Relaxed structures: Pm-3m VTc(100) on P3121 BiPO4(10-10)

5 cells of VTc(100) on 1 of BiPO4(10-10), with [02-1] along [0001]; the film is strained by +3.5% and −4.0% in the plane and +0.5% along its normal. The learned potential PET-MAD placed the film on the substrate, for up to three pairs of terminations. DFT then relaxed up to 6 Å on each side of the interface, with the rest of the substrate held and the rest of the film rigid, and the same atoms of each slab alone.

The interface (9 Bi, 36 O, 9 P, 20 Tc and 20 V atoms), relaxed in r2SCAN+rVV10:
94
Lattice="6.4439 0 0 0 6.9527 0 0 0 43.2" pbc="T T F"
O 3.152 1.687 7.194
O 5.154 0.032 7.482
P 4.286 1.02 8.175
Bi 1.47 1.081 8.368
O 5.226 2.151 8.734
O 3.207 4.658 9.232
O 3.346 0.531 9.356
O 1.252 2.928 9.461
Bi 5.245 3.725 10.201
P 2.279 3.914 10.203
O 3.274 3.066 11.078
O 1.354 4.788 11.07
O 5.623 1.937 11.564
O 5.333 4.829 12.419
O 0.816 0.257 12.499
P 0 1.528 12.807
Bi 3.222 1.666 13.047
O 1.028 2.611 13.181
O 3.268 6.088 13.162
Bi 1.074 5.143 13.297
P 4.296 5.004 13.537
O 3.454 3.75 13.815
O 5.416 1.31 13.933
O 5.138 5.39 14.761
O 2.99 1.289 15.236
O 1.12 6.508 15.431
Bi 5.37 0.144 16.182
P 2.148 0.421 16.182
O 3.176 6.508 16.934
O 1.306 1.289 17.129
O 5.602 5.39 17.604
O 5.323 1.31 18.432
O 0.842 3.75 18.55
P 0 5.004 18.828
Bi 3.222 5.143 19.068
O 3.268 2.611 19.183
O 1.028 6.088 19.203
Bi 1.074 1.666 19.318
P 4.308 1.543 19.579
O 3.446 0.278 19.815
O 5.407 4.758 19.948
O 5.15 1.996 20.772
O 3.148 4.465 21.279
O 1.163 2.922 21.57
Bi 5.47 3.988 22.043
O 4.811 6.405 22.099
P 1.964 4.104 22.208
O 0.926 5.228 22.244
P 4.61 6.626 23.547
O 2.517 3.725 23.597
Bi 1.074 1.243 24.033
O 4.516 1.133 24.077
O 3.335 6.031 24.227
O 5.631 5.628 24.274
V 1.856 3.39 25.573
V 3.09 0.486 25.667
V 5.452 1.942 25.72
V 4.281 4.825 25.657
V 0.365 6.08 25.77
Tc 1.076 1.263 27.045
Tc 3.622 2.687 27.098
Tc 6.244 4.004 27.096
Tc 2.36 5.427 27.134
Tc 4.962 6.836 27.187
V 1.724 3.35 28.648
V 2.998 0.574 28.669
V 5.605 1.984 28.678
V 4.303 4.733 28.674
V 0.438 6.13 28.692
Tc 1.081 1.27 30.102
Tc 3.657 2.659 30.111
Tc 6.239 4.046 30.114
Tc 2.371 5.436 30.119
Tc 4.947 6.833 30.125
V 3.014 0.572 31.668
V 5.592 1.963 31.668
V 1.726 3.353 31.668
V 4.303 4.744 31.668
V 0.437 6.135 31.668
Tc 1.083 1.269 33.121
Tc 3.66 2.659 33.121
Tc 6.238 4.05 33.121
Tc 2.371 5.44 33.121
Tc 4.949 6.831 33.121
V 3.016 0.574 34.716
V 5.593 1.965 34.716
V 1.727 3.355 34.716
V 4.305 4.746 34.716
V 0.438 6.136 34.716
Tc 1.085 1.275 36.02
Tc 3.663 2.665 36.02
Tc 6.24 4.056 36.02
Tc 2.374 5.447 36.02
Tc 4.952 6.837 36.02

The strained slab of Pm-3m VTc(100) alone (20 Tc and 20 V atoms), relaxed in r2SCAN+rVV10:
40
Lattice="6.4439 0 0 0 6.9527 0 0 0 24" pbc="T T F"
V 3.059 0.561 6.86
V 5.637 1.951 6.86
V 1.771 3.342 6.86
V 4.348 4.732 6.86
V 0.482 6.123 6.86
Tc 1.126 1.256 8.173
Tc 3.704 2.647 8.173
Tc 6.282 4.037 8.173
Tc 2.415 5.428 8.173
Tc 4.993 6.819 8.173
V 3.06 0.561 9.764
V 5.637 1.952 9.764
V 1.771 3.342 9.764
V 4.349 4.733 9.764
V 0.482 6.123 9.764
Tc 1.127 1.257 11.201
Tc 3.704 2.647 11.201
Tc 6.282 4.038 11.201
Tc 2.415 5.428 11.201
Tc 4.993 6.819 11.201
V 3.059 0.561 12.754
V 5.637 1.952 12.754
V 1.771 3.342 12.754
V 4.348 4.733 12.754
V 0.482 6.123 12.754
Tc 1.128 1.258 14.207
Tc 3.705 2.648 14.207
Tc 6.283 4.039 14.207
Tc 2.417 5.429 14.207
Tc 4.994 6.82 14.207
V 3.061 0.563 15.802
V 5.639 1.954 15.802
V 1.772 3.344 15.802
V 4.35 4.735 15.802
V 0.483 6.125 15.802
Tc 1.131 1.264 17.106
Tc 3.708 2.654 17.106
Tc 6.286 4.045 17.106
Tc 2.419 5.436 17.106
Tc 4.997 6.826 17.106

The interface (9 Bi, 36 O, 9 P, 20 Tc and 20 V atoms), relaxed in r2SCAN+rVV10:
94
Lattice="6.4439 0 0 0 6.9527 0 0 0 43.2" pbc="T T F"
O 3.152 1.687 6.577
O 5.154 0.032 6.866
P 4.286 1.02 7.559
Bi 1.47 1.081 7.752
O 5.226 2.151 8.117
O 3.207 4.658 8.616
O 3.346 0.531 8.739
O 1.252 2.928 8.845
Bi 5.245 3.725 9.585
P 2.279 3.914 9.586
O 3.274 3.066 10.462
O 1.354 4.788 10.453
O 5.623 1.937 10.947
O 5.333 4.829 11.803
O 0.816 0.257 11.883
P 0 1.528 12.19
Bi 3.222 1.666 12.431
O 3.268 6.088 12.546
O 1.028 2.611 12.565
Bi 1.074 5.143 12.68
P 4.296 5.004 12.92
O 3.454 3.75 13.198
O 5.416 1.31 13.316
O 5.138 5.39 14.145
O 2.99 1.289 14.619
O 1.12 6.508 14.815
Bi 5.37 0.144 15.566
P 2.148 0.421 15.566
O 3.176 6.508 16.317
O 1.306 1.289 16.513
O 5.602 5.39 16.987
O 5.323 1.31 17.816
O 0.842 3.75 17.934
P 0 5.004 18.212
Bi 3.222 5.143 18.452
O 3.268 2.611 18.567
O 1.028 6.088 18.586
Bi 1.074 1.666 18.701
P 4.296 1.533 18.928
O 3.481 0.275 19.244
O 5.416 4.767 19.345
O 5.198 1.962 20.103
O 2.968 4.859 20.64
O 1.161 3.075 20.795
Bi 5.438 3.493 21.569
P 2.218 3.892 21.593
O 3.292 2.99 22.209
O 5.887 1.526 22.534
O 1.409 4.654 22.665
P 5.68 1.158 23.975
Bi 2.204 6.301 24.169
O 6.334 6.723 24.283
O 4.213 1.04 24.398
O 6.338 2.321 24.827
Tc 1.296 1.91 26.42
Tc 5.138 3.237 26.381
Tc 2.835 4.662 26.401
Tc 0.028 6.136 26.375
Tc 3.993 0.601 26.454
V 0.743 4.005 27.704
V 2.022 6.754 27.682
V 5.913 1.153 27.806
V 3.304 2.5 27.787
V 4.617 5.413 27.781
Tc 1.384 1.862 29.344
Tc 5.254 3.272 29.319
Tc 2.671 4.66 29.32
Tc 0.105 6.043 29.332
Tc 3.957 0.477 29.367
V 5.898 1.177 30.787
V 3.318 2.565 30.78
V 0.742 3.953 30.765
V 4.611 5.342 30.782
V 2.031 6.729 30.771
Tc 3.965 0.474 32.33
Tc 1.388 1.864 32.33
Tc 5.254 3.255 32.33
Tc 2.676 4.645 32.33
Tc 0.099 6.036 32.33
V 5.897 1.167 33.782
V 3.319 2.558 33.782
V 0.742 3.948 33.782
V 4.608 5.339 33.782
V 2.031 6.729 33.782
Tc 3.963 0.472 35.366
Tc 1.385 1.863 35.366
Tc 5.252 3.253 35.366
Tc 2.674 4.644 35.366
Tc 0.096 6.034 35.366
V 5.903 1.166 36.663
V 3.326 2.556 36.663
V 0.748 3.947 36.663
V 4.614 5.338 36.663
V 2.037 6.728 36.663

The strained slab of Pm-3m VTc(100) alone (20 Tc and 20 V atoms), relaxed in r2SCAN+rVV10:
40
Lattice="6.4439 0 0 0 6.9527 0 0 0 24" pbc="T T F"
Tc 4.062 0.291 6.893
Tc 1.485 1.682 6.893
Tc 5.351 3.072 6.893
Tc 2.773 4.462 6.893
Tc 0.194 5.854 6.894
V 5.968 1.127 8.189
V 3.391 2.517 8.189
V 0.813 3.908 8.189
V 4.679 5.298 8.19
V 2.101 6.689 8.189
Tc 4.047 0.402 9.785
Tc 1.469 1.793 9.785
Tc 5.335 3.183 9.785
Tc 2.758 4.574 9.785
Tc 0.18 5.964 9.785
V 5.98 1.107 11.22
V 3.402 2.498 11.22
V 0.825 3.888 11.22
V 4.691 5.279 11.22
V 2.114 6.67 11.22
Tc 4.045 0.413 12.775
Tc 1.467 1.804 12.775
Tc 5.334 3.194 12.775
Tc 2.756 4.585 12.775
Tc 0.178 5.975 12.775
V 5.977 1.107 14.226
V 3.399 2.497 14.226
V 0.822 3.888 14.226
V 4.688 5.278 14.226
V 2.11 6.669 14.226
Tc 4.042 0.411 15.81
Tc 1.465 1.802 15.81
Tc 5.331 3.193 15.81
Tc 2.754 4.583 15.81
Tc 0.176 5.974 15.81
V 5.983 1.105 17.107
V 3.405 2.496 17.107
V 0.828 3.886 17.107
V 4.694 5.277 17.107
V 2.117 6.667 17.107
